Relaxed structures: LiSb3O4Cl2

In LiSb3O4Cl2, every Cl atom was replaced by F, Br or I. Each began in the structure of LiSb3O4Cl2, and the atoms and the lattice relaxed within its symmetry.

LiSb3O4Cl2 (Amm2), relaxed in PBEsol+D3 (SIESTA):
{"group": "Amm2", "cell": {"a": 5.314, "b": 5.325, "c": 11.348}, "sites": [["Cl", "2a", 0, 0, 0.3092], ["Cl", "2b", 0.5, 0, 0.8186], ["Li", "2a", 0, 0, 0.9945], ["O", "8f", 0.2517, 0.2468, 0.5641], ["Sb", "2a", 0, 0, 0.665], ["Sb", "2b", 0.5, 0, 0.1612], ["Sb", "2b", 0.5, 0, 0.4653]]}

LiSb3O4F2 (Amm2), unstable to distortion according to a learned potential, relaxed in r2SCAN (our DFT code) (doubtful: two programs disagree under PBEsol):
{"group": "Amm2", "cell": {"a": 5.167, "b": 5.175, "c": 11.784}, "sites": [["F", "2a", 0, 0, 0.2416], ["F", "2b", 0.5, 0, 0.7607], ["Li", "2a", 0, 0, 0.0334], ["O", "8f", 0.2549, 0.2434, 0.5744], ["Sb", "2a", 0, 0, 0.6756], ["Sb", "2b", 0.5, 0, 0.174], ["Sb", "2b", 0.5, 0, 0.4872]]}

LiSb3O4F2 (Amm2), unstable to distortion according to a learned potential, relaxed in PBEsol+D3 (SIESTA):
{"group": "Amm2", "cell": {"a": 5.165, "b": 5.18, "c": 11.241}, "sites": [["F", "2a", 0, 0, 0.2581], ["F", "2b", 0.5, 0, 0.7724], ["Li", "2a", 0, 0, 0.0135], ["O", "8f", 0.2499, 0.2469, 0.5717], ["Sb", "2a", 0, 0, 0.6825], ["Sb", "2b", 0.5, 0, 0.1788], ["Sb", "2b", 0.5, 0, 0.478]]}

LiSb3O4Br2 (Amm2), relaxed in r2SCAN (our DFT code):
{"group": "Amm2", "cell": {"a": 5.343, "b": 5.354, "c": 12.328}, "sites": [["Br", "2a", 0, 0, 0.3089], ["Br", "2b", 0.5, 0, 0.8202], ["Li", "2a", 0, 0, 0.0012], ["O", "8f", 0.2562, 0.243, 0.5654], ["Sb", "2a", 0, 0, 0.6522], ["Sb", "2b", 0.5, 0, 0.1508], ["Sb", "2b", 0.5, 0, 0.4754]]}

LiSb3O4Br2 (Amm2), relaxed in PBEsol+D3 (SIESTA):
{"group": "Amm2", "cell": {"a": 5.372, "b": 5.38, "c": 11.773}, "sites": [["Br", "2a", 0, 0, 0.3113], ["Br", "2b", 0.5, 0, 0.8189], ["Li", "2a", 0, 0, 0.9989], ["O", "8f", 0.2526, 0.2468, 0.5638], ["Sb", "2a", 0, 0, 0.6596], ["Sb", "2b", 0.5, 0, 0.1568], ["Sb", "2b", 0.5, 0, 0.4692]]}

LiSb3O4I2 (Amm2), relaxed in PBEsol (our DFT code):
{"group": "Amm2", "cell": {"a": 5.407, "b": 5.421, "c": 12.869}, "sites": [["I", "2a", 0, 0, 0.3051], ["I", "2b", 0.5, 0, 0.8159], ["Li", "2a", 0, 0, 0.0107], ["O", "8f", 0.2557, 0.2434, 0.5651], ["Sb", "2a", 0, 0, 0.6492], ["Sb", "2b", 0.5, 0, 0.1475], ["Sb", "2b", 0.5, 0, 0.4814]]}

LiSb3O4I2 (Amm2), relaxed in PBEsol+D3 (SIESTA):
{"group": "Amm2", "cell": {"a": 5.458, "b": 5.47, "c": 12.567}, "sites": [["I", "2a", 0, 0, 0.3104], ["I", "2b", 0.5, 0, 0.8181], ["Li", "2a", 0, 0, 0.006], ["O", "8f", 0.2531, 0.2462, 0.564], ["Sb", "2a", 0, 0, 0.6526], ["Sb", "2b", 0.5, 0, 0.1497], ["Sb", "2b", 0.5, 0, 0.4773]]}

LiSb3O4Br2 (Amm2), held on the lattice of LiSb3O4Cl2, relaxed in r2SCAN (our DFT code):
{"group": "Amm2", "cell": {"a": 5.294, "b": 5.305, "c": 11.776}, "sites": [["Br", "2a", 0, 0, 0.315], ["Br", "2b", 0.5, 0, 0.8223], ["Li", "2a", 0, 0, 0.9968], ["O", "8f", 0.2551, 0.2443, 0.5646], ["Sb", "2a", 0, 0, 0.6548], ["Sb", "2b", 0.5, 0, 0.1531], ["Sb", "2b", 0.5, 0, 0.4699]]}

LiSb3O4Br2 (Amm2), held on the lattice of LiSb3O4Cl2, relaxed in PBEsol+D3 (SIESTA):
{"group": "Amm2", "cell": {"a": 5.313, "b": 5.325, "c": 11.349}, "sites": [["Br", "2a", 0, 0, 0.3147], ["Br", "2b", 0.5, 0, 0.8204], ["Li", "2a", 0, 0, 0.9959], ["O", "8f", 0.2511, 0.2479, 0.5631], ["Sb", "2a", 0, 0, 0.6627], ["Sb", "2b", 0.5, 0, 0.1591], ["Sb", "2b", 0.5, 0, 0.4651]]}
